Relaxed surfaces of HfZr3O8 (P-1)

Miller indices refer to the conventional cell with roughly a = 5.2 Å, b = 5.4 Å, c = 10.4 Å, alpha = 89.9°, beta = 89.9°, gamma = 80.2°. A slab's termination, or an adsorbate's site, needn't be the most stable one. Unless it was free, the lattice is the bulk crystal's, which may come from another functional.

A (112) slab (8 Hf, 64 O and 24 Zr atoms), relaxed in r2SCAN:
96
Lattice="6.7694 0 0 -0.277 13.1217 0 0 0 26.9946" pbc="T T F"
O 1.687 2.489 7.51
O 4.966 9.06 7.508
O 1.949 8.208 7.944
O 5.489 1.652 7.954
O 3.454 4.856 8.034
O -0.066 11.388 8.056
O 3.314 0.481 8.427
Zr 3.45 2.607 8.376
Hf -0.043 9.167 8.417
O 6.562 7.058 8.468
O 0.409 4.651 8.633
O 3.658 11.215 8.642
Zr 1.798 6.251 8.666
Zr 5.044 12.817 8.666
Hf 0.316 2.594 8.944
Zr 5.236 5.541 8.946
Zr 3.586 9.147 8.909
Zr 1.715 12.1 8.948
O 0.524 0.437 9.457
O 3.765 6.986 9.471
O 5.086 3.554 9.654
O 1.552 10.104 9.66
O 2.256 2.753 9.987
O 5.527 9.291 9.998
O 1.565 6.507 10.646
O 4.789 13.079 10.638
O 5.52 5.808 11.032
O 2.014 12.371 11.029
O 0.07 2.381 11.221
O 3.319 8.925 11.247
Zr 0.276 0.182 11.58
Hf 3.521 6.747 11.578
O -0.176 11.252 11.735
Zr 5.308 3.745 11.802
O 3.35 4.699 11.755
Zr 1.792 10.305 11.802
Zr 2.031 3.123 11.991
Zr 5.274 9.679 11.996
O 3.985 2.196 12.089
O 0.463 8.76 12.106
Hf 3.792 0.176 12.272
Zr 0.269 6.734 12.275
O 0.509 4.525 12.599
O 3.757 11.104 12.58
O 1.813 1.083 12.773
O 5.045 7.636 12.781
O 5.716 0.341 13.132
O 2.209 6.894 13.14
O 5.119 4.116 13.863
O 1.58 10.684 13.854
O 2.253 3.373 14.221
O 5.513 9.942 14.213
O 0.032 6.474 14.415
O 3.28 13.053 14.396
Hf 0.274 4.28 14.722
Zr 3.52 10.844 14.72
O 0.081 2.26 14.905
O 3.326 8.818 14.889
Zr 2.035 1.333 15.003
Zr 5.284 7.899 14.999
Zr 5.527 0.711 15.193
Zr 1.998 7.273 15.193
O 0.44 12.879 15.24
O 3.965 6.325 15.259
Zr 3.79 4.274 15.414
Hf 0.268 10.831 15.416
O 0.47 8.653 15.748
O 3.996 2.075 15.774
O 1.775 5.207 15.966
O 5.039 11.77 15.962
O 2.224 11.071 16.348
O 5.769 4.499 16.356
O 1.81 1.703 17.008
O 5.031 8.287 16.996
O 5.749 0.903 17.341
O 2.237 7.474 17.334
O 3.542 4.02 17.537
O 0.024 10.592 17.524
Zr 2.074 5.478 18.046
Zr 5.322 12.037 18.049
Hf 3.75 1.862 18.051
Zr 0.203 8.431 18.086
Zr 5.515 4.761 18.329
Zr 1.992 11.327 18.328
O 0.131 6.362 18.352
O 3.38 12.927 18.362
O 3.997 10.52 18.527
Zr 0.616 1.849 18.619
O 0.752 3.976 18.568
Hf 3.832 8.411 18.577
O 3.855 6.19 18.939
O 5.347 2.804 19.04
O 0.335 12.722 18.96
O 1.84 9.37 19.05
O 2.379 1.967 19.484
O 5.592 8.518 19.487

A (1-12) slab (8 Hf, 64 O and 24 Zr atoms), relaxed in r2SCAN:
96
Lattice="7.9835 0 0 0.2491 12.4302 0 0 0 25.9175" pbc="T T F"
O 2.859 2.158 7.606
O 6.962 8.372 7.62
O 3.229 5.095 7.937
O 7.924 5.541 7.886
O 7.354 11.332 7.942
O 4.08 11.745 7.881
O 5.958 2.281 8.144
O 2.087 8.526 8.132
Zr 4.143 3.327 8.544
Zr 0.257 9.56 8.535
Hf 5.682 0.067 8.636
Zr 1.821 6.285 8.611
Zr 2.341 0.629 8.8
Hf 6.465 6.846 8.821
Zr 7.581 3.633 8.886
Zr 3.71 9.841 8.877
O 5.809 4.791 9.204
O 1.952 10.999 9.223
O 0.677 1.864 9.26
O 4.789 8.064 9.254
O 4.017 1.329 9.726
O 8.118 7.545 9.731
O 1.174 4.649 9.861
O 5.306 10.868 9.851
O 6.649 0.379 10.41
O 2.775 6.582 10.416
O 3.788 3.744 10.607
O 7.926 9.961 10.607
O 7.049 3.217 10.837
O 3.193 9.441 10.838
O 1.931 0.393 11.022
O 6.042 6.616 11.013
Zr 0.111 1.463 11.338
Zr 4.222 7.681 11.336
Hf 1.733 10.768 11.45
Zr 5.594 4.553 11.457
Hf 2.156 4.938 11.62
Zr 6.276 11.147 11.626
Zr 3.576 1.796 11.737
Zr 7.699 8.011 11.737
O 1.727 2.885 12.054
O 5.851 9.086 12.066
O 4.615 0.066 12.218
O 0.734 6.267 12.21
O 3.988 5.712 12.477
O 8.131 11.924 12.478
O 4.989 2.884 12.703
O 1.141 9.105 12.681
O 6.643 4.714 13.237
O 2.794 10.935 13.215
O 7.636 1.894 13.44
O 3.796 8.107 13.441
O 2.919 1.322 13.699
O 7.049 7.551 13.708
O 1.933 4.732 13.851
O 6.056 10.934 13.864
Zr 8.068 5.808 14.18
Zr 4.207 12.023 14.18
Zr 1.507 2.672 14.291
Hf 5.628 8.881 14.297
Hf 6.05 3.05 14.468
Zr 2.19 9.266 14.461
Zr 3.562 6.138 14.582
Zr 7.673 12.356 14.58
O 5.603 0.996 14.896
O 1.741 7.202 14.904
O 4.59 4.378 15.079
O 0.734 10.601 15.08
O 7.841 3.857 15.311
O 3.995 10.074 15.31
O 0.886 1.01 15.508
O 5.008 7.237 15.501
O 2.477 2.951 16.066
O 6.61 9.17 16.057
O 3.517 0.06 16.192
O 7.649 6.274 16.187
O 5.831 2.82 16.695
O 2.994 5.754 16.664
O 1.974 9.027 16.713
O 7.106 11.955 16.657
Zr 4.073 3.977 17.041
Zr 8.186 10.185 17.031
Zr 5.193 0.759 17.117
Hf 1.318 6.973 17.096
Hf 1.852 1.321 17.281
Zr 5.962 7.533 17.306
Zr 7.527 4.259 17.383
Zr 3.64 10.492 17.374
O 5.696 5.292 17.785
O 1.825 11.538 17.773
O 3.703 2.074 18.037
O 0.43 2.486 17.976
O 7.843 8.277 18.031
O 4.555 8.724 17.98
O 0.822 5.446 18.298
O 4.925 11.661 18.311

A (-112) slab (8 Hf, 64 O and 24 Zr atoms), relaxed in r2SCAN:
96
Lattice="7.9835 0 0 -0.2164 12.4335 0 0 0 25.8966" pbc="T T F"
O 4.941 3.499 7.583
O 0.815 9.697 7.61
O 1.995 0.136 7.876
O 5.292 0.549 7.936
O 5.885 6.343 7.869
O 1.193 6.787 7.94
O 0.057 3.327 8.131
O 3.901 9.546 8.121
Zr 6.21 2.318 8.54
Zr 7.764 5.599 8.598
Hf 2.109 8.537 8.563
Zr 3.651 11.809 8.602
Zr 4.403 5.004 8.783
Zr 0.296 11.22 8.783
Hf 1.635 2.016 8.894
Zr 5.522 8.237 8.87
O 7.864 0.869 9.216
O 2.736 3.769 9.234
O 3.749 7.085 9.203
O 6.597 10.004 9.254
O 6.072 4.305 9.721
O 1.97 10.522 9.716
O 3.222 0.999 9.847
O 7.107 7.213 9.847
O 0.739 5.281 10.395
O 4.603 11.485 10.405
O 5.843 1.914 10.599
O 1.741 8.126 10.588
O 1.129 2.427 10.834
O 5.001 8.654 10.833
O 3.995 5.236 11.007
O -0.129 11.449 11.006
Zr 2.168 4.18 11.332
Hf 6.044 10.394 11.325
Zr 7.641 1.087 11.448
Zr 3.546 7.307 11.446
Zr 4.192 0.704 11.613
Zr 0.095 6.919 11.616
Hf 5.622 3.85 11.72
Zr 1.517 10.074 11.726
O 3.79 2.777 12.048
O 7.65 8.993 12.046
O 6.664 5.568 12.196
O 2.55 11.799 12.215
O 1.949 6.144 12.485
O 5.823 12.353 12.468
O 7.035 2.763 12.675
O 2.925 8.968 12.685
O 0.715 0.92 13.222
O 4.61 7.148 13.211
O 1.711 3.764 13.428
O 5.586 9.973 13.412
O 4.984 4.318 13.682
O 0.87 10.548 13.701
O 3.961 0.906 13.849
O -0.115 7.124 13.85
Zr 6.017 6.042 14.171
Hf 1.913 12.267 14.177
Zr 3.559 2.979 14.283
Zr 7.439 9.197 14.281
Zr 0.11 2.595 14.449
Zr 3.988 8.81 14.451
Hf 1.49 5.723 14.572
Zr 5.366 11.937 14.565
O 7.664 4.668 14.891
O 3.539 10.88 14.89
O 6.622 1.256 15.063
O 2.533 7.463 15.063
O 1.908 1.769 15.297
O 5.793 7.99 15.309
O 2.931 4.631 15.491
O 6.795 10.836 15.501
O 4.529 2.684 16.05
O 0.427 8.904 16.049
O 5.565 5.594 16.18
O 1.463 11.812 16.176
O 0.937 6.112 16.643
O 7.87 2.814 16.681
O 3.785 9.031 16.693
O 4.799 12.348 16.662
Hf 6.116 1.667 17.002
Zr 2.013 7.88 17.026
Zr 7.238 4.897 17.114
Zr 3.131 11.112 17.114
Zr 3.884 4.308 17.294
Hf 5.426 7.58 17.334
Zr 7.754 10.518 17.298
Zr 1.541 1.365 17.356
O 7.693 0.356 17.765
O 3.633 6.57 17.776
O 2.459 3.134 17.961
O 5.756 3.547 18.02
O 6.341 9.33 17.957
O 1.649 9.774 18.028
O 2.81 0.184 18.313
O 6.72 6.42 18.287

A (102) slab (6 Hf, 48 O and 18 Zr atoms), relaxed in r2SCAN:
72
Lattice="5.3216 0 0 -1.6722 14.5442 0 0 0 24.5216" pbc="T T F"
O 0.761 1.282 7.589
O 3.573 1.358 7.633
O -0.046 8.524 7.593
O 2.744 8.597 7.636
O 1.023 4.284 7.728
O 0.217 11.529 7.712
O 3.755 4.827 7.896
O 2.934 12.11 7.901
Zr 3.941 6.916 7.961
Zr 3.085 14.202 7.956
Hf 4.835 2.999 8.107
Zr 4.018 10.259 8.08
O 2.302 6.636 9.13
O 1.429 13.897 9.087
Zr 2.1 1.168 9.184
Hf 1.279 8.426 9.192
Zr 2.102 4.582 9.328
Zr 1.282 11.839 9.328
O -0.33 7.008 9.589
O -1.211 14.294 9.593
O 3.375 2.899 9.662
O 2.545 10.146 9.658
O 0.694 2.815 9.778
O -0.115 10.069 9.778
O 0.09 12.289 11.131
O 0.947 5.007 11.152
O 3.612 5.072 11.224
O 2.775 12.349 11.192
O 2.064 0.756 11.286
O 1.246 8.04 11.291
Zr 4.819 3.325 11.497
Zr 3.98 10.595 11.483
Zr -0.449 6.74 11.668
Hf -1.292 14.013 11.657
O 4.741 1.263 11.79
O 3.906 8.536 11.8
O 3.127 3.067 12.731
O 2.289 10.338 12.722
Hf 2.166 4.862 12.864
Zr 1.323 12.134 12.853
Zr 3.049 1.006 13.025
Zr 2.215 8.279 13.039
O 0.482 3.574 13.236
O -0.372 10.834 13.23
O 3.42 6.526 13.329
O 2.583 13.803 13.297
O 0.784 6.585 13.391
O -0.073 13.867 13.369
O 1.852 1.515 14.744
O 0.988 8.805 14.743
O 4.492 1.431 14.859
O 2.084 4.58 14.929
O 3.65 8.728 14.864
O 1.203 11.867 14.933
Zr -0.408 7.035 15.194
Zr -1.229 14.292 15.193
Zr 0.446 3.162 15.338
Hf -0.406 10.448 15.329
O -0.556 4.978 15.434
O 3.893 12.238 15.391
Hf 3.033 1.331 16.415
Zr 2.177 8.615 16.441
Zr 3.11 4.672 16.565
O 3.261 6.765 16.621
Zr 2.254 11.958 16.561
O 2.44 14.047 16.625
O 1.522 0.046 16.794
O 0.657 7.345 16.81
O 1.785 3.048 16.932
O 4.295 2.972 16.888
O 3.451 10.278 16.886
O 0.919 10.35 16.929
